Relaxed structures: amorphous SiO2/HfO2 with an oxide layer of 50% Ge and 50% Sn

Each slab has the added oxide between SiO2 below and HfO2 above. Learned potentials melted, quenched and relaxed it. DFT then relaxed only its middle, for up to 12 steps.

A slab (Ge4Hf24O112Si24Sn4), relaxed in r2SCAN:
168
Lattice="10.5 0 0 0 10.5 0 0 0 29" pbc="T T F"
O 1.002 2.716 5.205
O 2.278 7.878 5.226
O 2.104 0.169 5.268
O 9.487 4.816 5.322
O 1.642 5.239 5.333
O 3.65 2.209 5.47
O 10.461 9.365 5.529
Si 0.465 4.179 5.747
Si 2.14 1.703 5.819
Si 1.547 9.244 5.808
O 4.192 6.049 5.912
Si 2.596 6.413 5.931
O 9.032 7.354 5.913
O 7.857 9.764 5.875
O 6.905 5.936 5.97
O 5.622 3.816 6.069
O 6.033 1.217 6.242
Si 8.516 5.862 6.183
Si 9.152 8.893 6.341
Si 4.952 2.414 6.418
Si 5.515 5.344 6.585
Si 6.982 0.121 6.944
O 0.287 3.91 7.337
O 1.738 9.137 7.412
O 2.01 1.713 7.456
O 2.138 6.531 7.486
O 8.753 5.523 7.747
O 6.092 9.52 7.774
O 8.085 0.843 7.927
O 4.447 2.524 7.968
O 9.304 9.105 7.976
O 5.449 5.414 8.22
O 3.814 0.083 8.335
Si 2.284 7.912 8.309
Si 9.769 4.477 8.437
Si 3.244 1.565 8.498
O 3.886 8.082 8.557
Si 4.805 9.402 8.745
Si 8.954 10.355 8.908
O 9.23 3.258 9.384
O 0.077 5.449 9.432
O 7.08 4.357 9.566
O 10.251 0.488 9.68
Si 5.717 5.167 9.823
O 1.681 8.001 9.815
O 2.772 1.859 9.981
O 8.005 9.804 10.119
O 5.223 9.483 10.288
O 7.256 1.746 10.372
Si 7.905 3.248 10.361
O 4.651 4.061 10.404
O 2.323 5.064 10.608
Si 0.741 5.276 10.861
O 5.783 6.293 11.08
Si 7.702 0.448 11.225
Si 10.471 0.278 11.302
Si 3.474 4.349 11.442
Si 1.245 8.02 11.382
Si 2.727 1.523 11.549
O 0.212 9.22 11.609
O 0.201 4.021 11.7
O 0.512 6.628 11.702
Si 5.108 9.947 11.802
O 1.232 1.085 11.903
O 7.828 3.715 11.884
O 3.821 0.409 11.976
O 9.085 0.723 12.024
O 3.099 2.947 12.23
O 6.543 0.011 12.255
O 2.444 8.159 12.466
O 3.853 5.161 12.796
O 4.874 8.67 12.81
Sn 5.477 6.46 13.123
Ge 10.13 4.235 13.337
O 9.012 5.624 13.324
O 5.589 2.173 13.68
Sn 7.346 3.183 13.742
Si 3.43 8.482 13.71
O 9.288 2.812 13.848
O 6.008 4.717 14.044
Sn 4.201 3.489 14.301
O 0.931 4.618 14.389
O 4.097 7.191 14.499
O 7.04 7.171 14.476
O 2.972 9.64 14.672
O 2.635 2.25 14.82
Ge 8.458 6.078 14.902
O 7.518 1.918 15.471
O 3.403 4.826 15.645
O 8.165 4.53 15.667
O 8.563 9.563 15.653
O 5.548 10.249 15.705
O 9.549 6.909 15.949
Ge 5.971 1.369 16.035
Hf 1.582 3.683 16.027
Hf 6.812 8.705 15.957
O 0.558 0.094 16.121
Hf 2.4 0.517 16.091
O 4.85 2.72 16.171
O 10.425 2.726 16.332
Sn 3.761 6.542 16.666
Hf 8.672 2.94 16.86
O 5.422 7.513 17.032
Ge 9.643 9.968 16.963
O 2.126 7.522 17.176
O 2.315 2.253 17.376
O 1.171 4.976 17.565
Hf 0.051 6.741 17.658
O 6.205 1.607 17.816
O 6.504 4.633 17.753
O 7.391 8.801 17.795
O 8.863 0.802 17.876
O 2.813 10.37 17.944
O 10.404 8.745 18.012
Hf 5.033 3.434 18.187
O 3.844 5.204 18.246
O 9.133 5.963 18.716
O 8.596 3.141 18.843
Hf 5.96 8.316 19.088
Hf 2.129 8.64 19.083
O 4.004 8.305 19.161
Hf 2.21 1.512 19.288
Hf 7.493 1.347 19.358
Hf 2.192 4.745 19.363
Hf 7.624 4.951 19.351
O 3.584 3.025 19.558
O 1.31 6.672 19.649
O 1.032 3.119 19.797
O 6.295 3.085 19.848
O 6.369 6.544 19.849
O 6.345 10.219 19.842
O 1.215 10.296 19.886
O 2.319 1.409 21.478
O 7.566 1.405 21.466
O 2.322 4.907 21.485
O 7.569 4.912 21.469
O 2.319 8.402 21.478
O 7.567 8.404 21.473
O 5.039 1.398 21.666
O 10.295 1.408 21.668
O 5.045 4.901 21.675
O 10.296 4.904 21.672
O 5.043 8.398 21.673
O 10.294 8.406 21.666
Hf 6.156 3.15 21.95
Hf 0.913 3.156 21.967
Hf 0.913 6.655 21.963
Hf 6.162 6.651 21.96
Hf 0.91 10.155 21.958
Hf 6.157 10.15 21.956
Hf 3.575 1.397 23.063
Hf 8.822 1.405 23.052
Hf 3.578 4.898 23.068
Hf 8.823 4.904 23.055
Hf 3.575 8.397 23.064
Hf 8.825 8.405 23.055
O 2.283 3.15 23.442
O 7.531 3.157 23.418
O 2.283 6.657 23.44
O 7.532 6.656 23.434
O 2.283 10.154 23.429
O 7.531 10.161 23.424
O 4.727 3.144 23.485
O 9.971 3.154 23.488
O 4.727 6.647 23.491
O 9.972 6.657 23.482
O 4.726 10.147 23.488
O 9.972 10.155 23.481

A slab (Ge4Hf24O112Si24Sn4), relaxed in r2SCAN:
168
Lattice="10.5 0 0 0 10.5 0 0 0 29" pbc="T T F"
O 3.56 4.599 5.081
O 1.228 3.155 5.284
O 6.222 5.467 5.335
O 5.62 2.829 5.407
O 1.014 5.761 5.434
O 0.452 0.403 5.678
Si 5.069 4.354 5.727
Si 2.032 4.522 5.732
O 8.871 6.285 5.748
O 6.392 0.08 5.792
O 6.923 8.059 5.856
O 0.21 8.219 5.938
Si 7.275 6.494 6.09
Si 0.953 1.858 6.245
Si 10.4 6.647 6.235
Si 6.131 1.59 6.359
Si 10.399 9.663 6.611
Si 7.186 9.444 6.671
O 8.786 9.761 6.781
O 2.431 1.623 6.854
O 7.603 1.926 6.918
O 10.278 2.245 7.299
O 4.848 4.446 7.334
O 2.263 4.556 7.344
O 5.017 1.381 7.512
O 8.531 4.134 7.674
O 7.056 6.276 7.681
Si 8.781 2.547 7.806
O 0.083 6.417 7.845
Si 3.51 1.493 8.046
O 0.661 9.747 8.056
O 6.623 9.384 8.206
Si 3.548 4.322 8.303
Si 7.683 5.137 8.612
O 3.064 0.186 8.855
O 3.448 2.837 8.951
O 8.866 2.006 9.262
Si 10.374 5.516 9.288
Si 1.564 10.295 9.341
O 3.392 5.435 9.411
O 8.816 5.799 9.58
O 0.135 3.849 9.712
O 6.751 4.416 9.703
Si 6.394 9.815 9.77
O 0.797 1.129 9.975
O 7.048 0.76 10.089
Si 10.166 2.312 10.182
O 4.849 9.916 10.236
O 0.73 6.233 10.441
O 4.29 7.493 10.542
O 2.142 9.223 10.461
Si 3.896 5.969 10.841
O 7.086 8.788 10.82
Si 3.732 8.969 10.929
Si 6.455 4.313 11.316
Si 7.672 1.478 11.427
O 4.967 4.911 11.357
O 9.279 2.007 11.55
O 6.72 2.763 11.694
O 2.784 6.015 11.996
Si 1.196 6.178 11.984
Si 7.404 9.182 12.373
O 7.233 5.183 12.48
O 3.851 9.107 12.526
O 7.477 0.322 12.558
O 8.928 8.674 12.55
O 0.734 7.542 12.72
O 0.659 4.972 12.947
O 6.458 8.485 13.432
Si 9.884 7.907 13.536
O 2.553 0.313 13.823
O 5.136 4.051 13.817
Si 3.443 9.472 14.039
Ge 6.573 5.056 14.123
O 9.317 6.521 14.21
Ge 0.168 5.424 14.58
O 2.67 8.213 14.691
O 2.45 3.067 14.758
O 10.316 8.895 14.765
Sn 1.506 1.378 15.023
O 10.021 1.367 15.013
Ge 4.117 3.474 15.097
O 7.64 4.041 15.104
O 4.656 9.706 15.136
O 6.205 6.351 15.187
O 10.485 3.938 15.412
Sn 6.066 8.291 15.394
O 4.779 1.904 15.613
O 7.694 1.171 15.897
Hf 8.931 2.881 15.929
O 1.049 6.235 15.869
O 7.773 8.98 15.998
Sn 1.316 8.189 16.08
Hf 9.268 10.118 16.168
O 4.29 4.627 16.34
O 1.158 10.386 16.321
Ge 6.175 1.679 16.58
O 5.401 8.285 17.417
O 10.227 8.647 17.451
O 6.667 2.994 17.666
O 9.392 3.447 17.834
O 2.451 8.661 17.79
O 5.71 0.642 17.929
O 9.698 0.745 17.942
O 2.389 3.549 18.056
O 2.408 6.069 18.148
Sn 4.213 9.797 18.064
O 2.715 0.702 18.222
O 6.039 5.754 18.242
O 9.454 5.965 18.158
Hf 4.076 4.884 18.253
Hf 0.737 4.8 18.407
Hf 7.778 4.785 18.527
Hf 0.906 10.152 18.45
O 7.755 8.474 19.279
Hf 6.05 7.447 19.449
O 4.469 3.338 19.491
Hf 9.457 7.52 19.51
Hf 6.097 1.986 19.634
Hf 9.446 2.095 19.574
Hf 2.648 2.226 19.594
Hf 2.506 7.436 19.628
O 4.282 8.652 19.707
O 0.617 3.38 19.785
O 0.753 8.642 19.812
O 7.777 3.406 19.918
O 0.786 0.915 20.038
O 0.774 6.088 20.034
O 4.196 6.141 20.02
O 4.346 0.92 20.112
O 7.785 0.897 20.052
O 7.792 6.111 20.087
O 2.522 2.04 21.706
O 6.025 2.043 21.703
O 9.516 2.046 21.707
O 2.538 7.289 21.699
O 6.032 7.292 21.699
O 9.524 7.294 21.706
O 2.531 4.762 21.899
O 6.031 4.764 21.901
O 9.53 4.768 21.909
O 2.527 10.014 21.895
O 6.031 10.017 21.894
O 9.529 10.016 21.898
Hf 0.778 0.63 22.189
Hf 4.279 0.631 22.184
Hf 7.779 0.635 22.186
Hf 0.783 5.877 22.189
Hf 4.282 5.88 22.186
Hf 7.779 5.883 22.191
Hf 2.528 3.293 23.291
Hf 6.027 3.294 23.291
Hf 9.526 3.295 23.296
Hf 2.533 8.542 23.284
Hf 6.032 8.545 23.284
Hf 9.53 8.546 23.289
O 0.772 1.998 23.662
O 4.278 2 23.659
O 7.772 2.002 23.664
O 0.782 4.44 23.721
O 4.277 4.443 23.717
O 7.777 4.445 23.721
O 0.788 7.248 23.656
O 4.286 7.251 23.657
O 7.776 7.253 23.663
O 0.78 9.689 23.715
O 4.28 9.693 23.709
O 7.782 9.695 23.712

A slab (Ge4Hf24O112Si24Sn4), relaxed in r2SCAN:
168
Lattice="10.5 0 0 0 10.5 0 0 0 29" pbc="T T F"
O 8.038 7.598 5.155
O 1.297 8.131 5.24
O 9.515 9.741 5.178
O 1.598 0.231 5.405
O 1.614 5.299 5.358
O 8.597 4.931 5.54
O 6.602 9.758 5.634
O 2.584 2.646 5.654
Si 0.568 9.525 5.738
Si 8.099 9.102 5.785
O 4.185 0.449 6.115
Si 8.619 6.443 6.119
Si 1.216 6.733 6.081
Si 2.69 1.112 6.237
O 0.085 3.268 6.152
Si 1.607 3.85 6.162
O 10.165 6.702 6.52
Si 9.147 3.828 6.616
O 7.977 2.748 6.782
Si 5.559 10.349 6.774
O 2.138 6.81 7.416
O 8.351 9.051 7.396
O 0.426 9.484 7.364
O 6.371 1.012 7.521
O 7.773 6.522 7.492
O 2.039 4.202 7.681
O 2.243 1.185 7.807
O 9.152 0.88 7.982
Si 7.746 1.691 7.977
O 5.19 9.317 8.005
O 9.245 4.48 8.124
Si 9.56 9.828 8.152
Si 2.451 5.575 8.429
Si 8.066 5.465 8.672
O 4.051 5.562 8.674
O 6.657 4.666 8.751
Si 2.504 0.352 9.278
O 3.127 9.309 9.331
O 7.666 2.442 9.38
Si 5.434 5.722 9.506
Si 4.737 8.88 9.455
O 9.59 8.981 9.528
O 5.39 7.4 9.612
O 1.566 5.654 9.76
O 8.505 6.356 9.937
O 3.576 1.28 10.101
O 1.218 0.204 10.308
Si 9.166 7.732 10.471
O 5.304 9.87 10.633
O 8.201 0.562 10.938
Si 7.464 2 10.898
O 5.574 5.303 11.048
Si 4.733 0.807 11.146
O 5.89 1.911 11.18
Si 1.056 6.043 11.218
O 0.035 7.274 11.186
O 8.118 8.377 11.527
O 8.081 3.064 11.933
O 0.343 4.753 11.921
Si 1.062 10.3 11.91
Si 8.445 9.9 12.033
O 2.297 6.477 12.13
O 10.046 9.907 12.312
O 4.505 7.823 12.424
O 2.108 9.121 12.381
O 4.226 0.748 12.693
O 1.369 1.111 12.824
Sn 5.686 6.2 12.815
Si 2.946 7.803 12.826
O 7.502 5.378 13.21
O 7.407 10.243 13.196
Si 7.932 3.839 13.339
Ge 0.421 4.249 13.568
O 4.395 4.934 13.559
Sn 2.926 1.671 13.824
O 2.017 3.532 13.854
O 9.401 3.658 14.085
O 6.934 3.098 14.368
O 2.779 7.351 14.421
O 6.247 7.41 14.45
Sn 6.178 9.585 14.538
O 0.827 5.574 14.739
Sn 3.008 5.219 14.854
O 4.357 2.582 14.986
O 4.27 9.414 14.977
Si 5.98 2.341 15.378
O 6.208 0.797 15.529
O 0.195 9.726 15.581
O 7.76 9.091 15.713
O 2.416 1.254 15.772
O 9.308 7.172 16.14
O 4.185 5.991 16.217
Hf 7.218 7.123 16.229
Hf 3.73 7.951 16.196
Ge 0.141 6.088 16.357
Ge 1.474 10.464 16.462
O 2.416 4.117 16.594
O 5.797 2.972 16.897
Hf 9.225 9.482 16.929
Hf 3.729 2.711 17.034
O 1.631 6.675 17.104
O 5.595 8.192 17.082
O 10.068 4.698 17.211
O 6.925 5.459 17.191
O 2.488 9.245 17.238
O 8.208 0.555 17.618
O 0.404 0.647 17.697
O 7.786 8.091 18.278
O 3.414 1.359 18.407
Hf 2.557 5.253 18.428
O 0.046 8.429 18.403
O 4.213 4.117 18.561
Hf 6.256 4.404 18.642
O 3.767 7.101 18.597
O 7.978 3.382 18.871
Hf 9.885 4.194 19.092
Hf 5.592 8.065 19.083
Hf 2.135 8.252 19.114
O 1.362 3.859 19.227
Hf 7.822 1.298 19.334
Ge 0.115 0.532 19.42
O 3.983 9.344 19.582
O 9.85 2.091 19.668
Hf 9.133 7.875 19.686
O 5.973 2.271 19.79
O 9.348 5.97 19.765
O 6.225 6.256 19.843
Hf 4.43 0.737 19.893
O 1.554 6.491 19.886
O 6.338 10.049 19.884
O 9.199 10.081 19.868
O 1.447 10.046 19.997
O 2.718 1.046 21.575
O 7.968 1.045 21.579
O 2.715 4.546 21.577
O 7.968 4.545 21.581
O 2.718 8.046 21.573
O 7.97 8.044 21.579
O 0.189 1.045 21.767
O 5.44 1.046 21.771
O 0.188 4.546 21.771
O 5.438 4.543 21.77
O 0.189 8.046 21.77
O 5.442 8.044 21.77
Hf 1.304 2.797 22.058
Hf 6.555 2.796 22.063
Hf 1.303 6.297 22.057
Hf 6.554 6.294 22.061
Hf 1.305 9.796 22.056
Hf 6.556 9.795 22.061
Hf 3.968 1.044 23.16
Hf 9.221 1.044 23.162
Hf 3.967 4.543 23.161
Hf 9.218 4.545 23.165
Hf 3.968 8.044 23.158
Hf 9.219 8.045 23.163
O 2.672 2.797 23.533
O 7.924 2.797 23.538
O 2.671 6.3 23.532
O 7.922 6.297 23.537
O 2.673 9.799 23.53
O 7.924 9.798 23.536
O 5.115 2.794 23.588
O 10.366 2.794 23.584
O 5.113 6.293 23.583
O 10.365 6.296 23.586
O 5.115 9.794 23.583
O 10.366 9.796 23.583

A slab (Ge4Hf24O112Si24Sn4), relaxed in r2SCAN:
168
Lattice="10.5 0 0 0 10.5 0 0 0 29" pbc="T T F"
O 6.117 7.909 5.123
O 3.55 8.438 5.061
O 8.722 7.001 5.294
O 0.806 8.001 5.256
O 2.307 5.9 5.503
O 5.354 0.035 5.72
Si 2.321 7.546 5.683
Si 4.986 8.916 5.748
O 6.654 5.325 5.763
Si 7.18 6.887 5.853
O 6.625 2.439 6.125
Si 10.06 7.42 6.16
Si 6.469 0.862 6.645
O 7.717 10.283 6.589
O 0.992 3.598 6.696
Si 6.401 3.985 6.706
Si 1.484 5.181 6.751
O 0.138 6.085 6.921
O 9.618 8.591 7.212
O 4.889 4.062 7.276
O 7.299 7.582 7.339
O 2.421 7.739 7.298
O 4.834 8.659 7.354
Si 8.091 9.01 7.576
O 7.447 4.266 7.905
Si 1.266 2.675 8.031
O 2.571 5.163 7.977
O 0.709 1.144 8.144
Si 3.432 8.661 8.148
O 2.777 10.134 8.141
O 2.889 2.609 8.222
O 6.251 1.048 8.27
Si 3.678 4.028 8.342
O 6.743 5.379 8.532
O 8.647 1.9 8.94
Si 1.516 0.071 9.053
O 7.931 9.661 9.064
Si 7.511 0.72 9.228
O 0.602 9.305 9.434
O 0.839 3.396 9.516
O 3.628 8.016 9.591
O 4.13 4.239 9.875
Si 7.239 5.476 10.099
Si 8.345 2.531 10.445
O 8.394 6.489 10.39
O 1.979 0.674 10.499
O 7.664 3.973 10.585
O 0.399 6.886 10.637
O 7.294 1.287 10.748
O 5.883 6.005 10.795
Si 0.576 8.438 10.8
Si 0.614 3.244 11.109
Si 4.558 5.155 11.134
Si 3.381 7.823 11.17
O 9.71 2.463 11.307
O 3.41 6.236 11.519
O 2.014 8.606 11.589
O 9.878 9.028 11.777
O 4.54 8.599 11.946
Si 1.999 0.826 12.116
O 1.74 2.496 12.145
O 0.52 4.575 12.079
Sn 9.518 6.402 12.06
O 4.986 4.164 12.33
O 5.959 0.092 12.611
O 3.366 0.366 12.824
O 0.728 0.328 12.971
Si 4.621 9.808 13.004
O 8.546 0.486 13.081
O 7.003 2.611 13.054
Si 9.824 10.013 13.091
Si 7.043 0.998 13.393
Si 6.067 3.867 13.473
O 7.043 5.163 13.765
Sn 1.238 3.981 13.903
O 3.045 4.431 14.068
O 9.734 9.136 14.427
O 4.656 9.123 14.467
O 10.236 3.181 14.773
O 6.563 0.911 14.915
O 5.329 3.475 14.889
Ge 7.678 5.742 15.308
O 4.344 6.484 15.422
O 9.345 6.206 15.458
Ge 5.225 7.951 15.621
O 6.973 7.357 15.688
Sn 3.83 4.651 15.94
Hf 9.737 8.089 16.064
Hf 6.581 2.341 16.25
O 8.518 1.807 16.368
Ge 10.091 2.475 16.402
O 7.261 4.468 16.445
O 1.91 4.522 16.488
O 1.092 8.188 16.5
O 0.803 1.266 16.721
O 5.391 8.829 17.096
O 5.63 1.212 17.526
O 4.847 3.811 17.515
O 8.815 8.827 17.676
O 10.132 3.588 17.811
O 5.536 6.428 18.241
O 2.93 9.855 18.237
O 8.023 6.31 18.268
O 2.872 6.378 18.255
Sn 1.75 8.097 18.348
Hf 6.829 8.093 18.256
Hf 6.622 4.782 18.449
Hf 1.517 0.867 18.533
O 7.385 2.796 18.524
Hf 1.417 4.731 18.473
O 2.323 2.807 18.553
O 0.368 6.618 18.697
O 7.12 10.035 18.909
Ge 6.606 1.214 19.002
O 0.514 9.494 19.143
O 10.273 1.289 19.464
Hf 9.109 9.927 19.626
Hf 9.219 2.983 19.705
Hf 3.919 2.987 19.759
Hf 9.279 6.254 19.823
Hf 4.203 6.417 19.779
O 5.358 8.255 19.88
Hf 4.15 9.868 19.851
O 10.486 4.519 20.047
O 5.235 4.556 19.99
O 5.191 1.257 20.059
O 2.727 4.704 20.209
O 7.931 4.672 20.213
O 2.796 8.143 20.229
O 8.309 8.098 20.233
O 2.73 1.048 20.282
O 7.977 1.236 20.309
O 3.902 2.908 21.908
O 9.151 2.906 21.906
O 3.903 6.397 21.907
O 9.151 6.403 21.906
O 3.905 9.898 21.902
O 9.157 9.9 21.906
O 1.372 2.901 22.097
O 6.623 2.903 22.1
O 1.373 6.4 22.097
O 6.624 6.401 22.103
O 1.377 9.901 22.105
O 6.628 9.899 22.095
Hf 2.489 1.152 22.387
Hf 7.741 1.153 22.383
Hf 2.492 4.652 22.389
Hf 7.741 4.652 22.389
Hf 2.492 8.15 22.384
Hf 7.744 8.15 22.388
Hf 5.154 2.901 23.493
Hf 10.403 2.901 23.491
Hf 5.154 6.399 23.494
Hf 10.405 6.4 23.492
Hf 5.157 9.898 23.486
Hf 10.404 9.9 23.494
O 6.299 1.148 23.908
O 1.048 1.152 23.916
O 3.858 1.153 23.858
O 9.105 1.155 23.859
O 1.052 4.648 23.915
O 6.303 4.647 23.918
O 3.859 4.658 23.867
O 9.11 4.658 23.864
O 1.054 8.148 23.914
O 3.861 8.151 23.857
O 6.304 8.152 23.915
O 9.111 8.153 23.863

A slab (Ge4Hf24O112Si24Sn4), relaxed in r2SCAN:
168
Lattice="10.5 0 0 0 10.5 0 0 0 29" pbc="T T F"
O 10.174 3.996 5.174
O 0.719 6.55 5.242
O 10.313 9.225 5.335
O 7.575 3.194 5.476
O 9.475 1.37 5.566
O 2.319 4.42 5.553
O 6.128 1.006 5.652
O 4.923 3.544 5.827
Si 0.816 5 5.807
Si 9.132 2.937 5.883
Si 0.765 8.012 5.946
O 2.261 8.677 6.006
O 4.152 6.164 6.095
Si 10.264 0.127 6.219
Si 6.217 2.586 6.153
O 5.412 8.695 6.229
Si 3.755 4.588 6.326
O 3.888 0.28 6.406
O 1.303 0.606 6.435
Si 5.433 10.312 6.547
Si 2.505 10.096 6.808
Si 4.936 7.294 6.971
O 0.504 5.069 7.405
O 6.242 6.45 7.419
O 9.269 3.171 7.487
O 0.287 7.834 7.49
O 9.679 10.195 7.682
O 6.409 2.52 7.779
O 8.171 8.088 7.84
O 3.454 4.271 7.889
O 6.099 10.469 8.029
Si 9.619 8.668 8.24
Si 9.75 4.507 8.272
O 4.032 7.667 8.276
O 8.523 5.543 8.398
Si 7.463 6.754 8.411
O 2.544 9.824 8.4
Si 6.594 1.3 8.84
O 1.75 2.792 9.228
Si 2.854 3.956 9.307
Si 3.332 8.721 9.274
O 8.072 1.077 9.391
O 10.096 4.045 9.788
O 9.807 8.407 9.804
O 6.851 6.895 9.907
O 2.219 7.827 10.001
O 2.222 5.227 10.088
O 5.725 1.56 10.209
O 3.974 3.408 10.324
Si 0.591 2.898 10.364
O 4.339 9.266 10.433
O 10.41 1.442 10.456
Si 8.886 1.034 10.778
O 4.368 6.463 10.797
Si 2.77 6.557 10.823
Si 4.49 2.095 11.095
Si 5.959 6.476 11.214
O 3.432 0.893 11.361
Si 9.771 8.787 11.361
O 8.807 10.084 11.481
O 8.292 2.138 11.779
O 1.2 3.293 11.82
O 6.343 5.046 11.835
O 0.758 9.185 11.844
Si 4.083 9.972 11.891
O 2.013 6.768 12.259
O 9.331 7.528 12.307
O 6.107 7.711 12.279
O 4.503 2.734 12.639
Si 1.706 8.297 12.816
O 3.105 9.098 12.844
O 5.366 10.355 12.831
Sn 2.716 3.908 12.863
Si 8.249 2.468 13.34
O 4.04 5.249 13.338
O 8.695 3.988 13.602
Hf 5.803 4.417 13.706
O 6.662 2.433 13.776
Ge 9.695 7.583 14.061
Sn 6.639 7.768 14.147
O 9.062 1.434 14.248
O 0.867 8.132 14.207
O 7.029 5.848 14.438
Sn 5.411 0.994 14.45
O 8.377 8.585 14.611
O 2.044 3.616 14.663
O 3.548 1.233 15.022
O 9.768 6.124 15.02
Ge 8.721 4.73 15.226
O 4.866 3.61 15.507
O 5.444 7.831 15.632
Ge 3.261 2.847 15.662
Ge 9.674 1.808 15.85
O 6.366 0.189 15.896
O 0.594 0.812 15.93
O 10.007 3.584 16.002
O 7.386 4.077 16.128
O 8.554 1.377 17.126
O 2.611 2.898 17.26
O 4.558 5.61 17.515
Hf 5.951 4.094 17.573
O 1.896 5.784 17.608
Hf 5.562 7.458 17.563
O 1.873 8.947 17.621
O 9.889 5.656 17.731
O 9.876 9.017 17.664
O 4.52 9.31 17.659
Hf 0.68 0.137 17.777
O 5.165 2.134 17.764
Sn 5.974 0.236 17.876
Hf 0.777 4.039 17.916
O 6.977 6.065 18.107
Hf 0.672 7.356 18.119
O 6.996 8.806 18.115
O 0.198 2.145 18.174
O 7.51 3.656 18.868
O 2.263 0.564 19.003
Hf 8.827 2.092 19.061
Hf 3.512 2.241 19.119
Hf 8.544 5.472 19.171
Hf 3.281 5.647 19.151
Hf 3.236 9.204 19.163
Hf 8.594 9.253 19.181
O 7.432 0.551 19.251
O 2.15 3.913 19.44
O 4.587 7.414 19.505
O 9.949 0.273 19.613
O 4.718 3.986 19.555
O 9.917 3.955 19.632
O 2 7.385 19.598
O 9.605 7.38 19.625
O 4.667 0.413 19.656
O 3.484 2.163 21.275
O 8.735 2.166 21.28
O 3.475 5.649 21.278
O 8.725 5.649 21.28
O 3.482 9.153 21.277
O 8.735 9.153 21.278
O 0.758 2.155 21.47
O 6.009 2.159 21.473
O 0.752 5.652 21.474
O 6.001 5.657 21.479
O 0.759 9.15 21.466
O 6.005 9.154 21.474
Hf 4.894 0.408 21.762
Hf 10.145 0.402 21.76
Hf 4.888 3.906 21.765
Hf 10.135 3.902 21.766
Hf 4.888 7.405 21.765
Hf 10.14 7.401 21.762
Hf 2.226 2.154 22.858
Hf 7.477 2.158 22.862
Hf 2.221 5.65 22.862
Hf 7.472 5.655 22.866
Hf 2.225 9.15 22.858
Hf 7.475 9.155 22.86
O 3.516 0.406 23.226
O 8.768 0.407 23.227
O 3.512 3.904 23.236
O 8.762 3.906 23.241
O 3.513 7.403 23.233
O 8.765 7.403 23.231
O 1.077 0.4 23.285
O 6.328 0.406 23.288
O 1.071 3.901 23.292
O 6.321 3.906 23.294
O 1.073 7.403 23.29
O 6.324 7.409 23.295
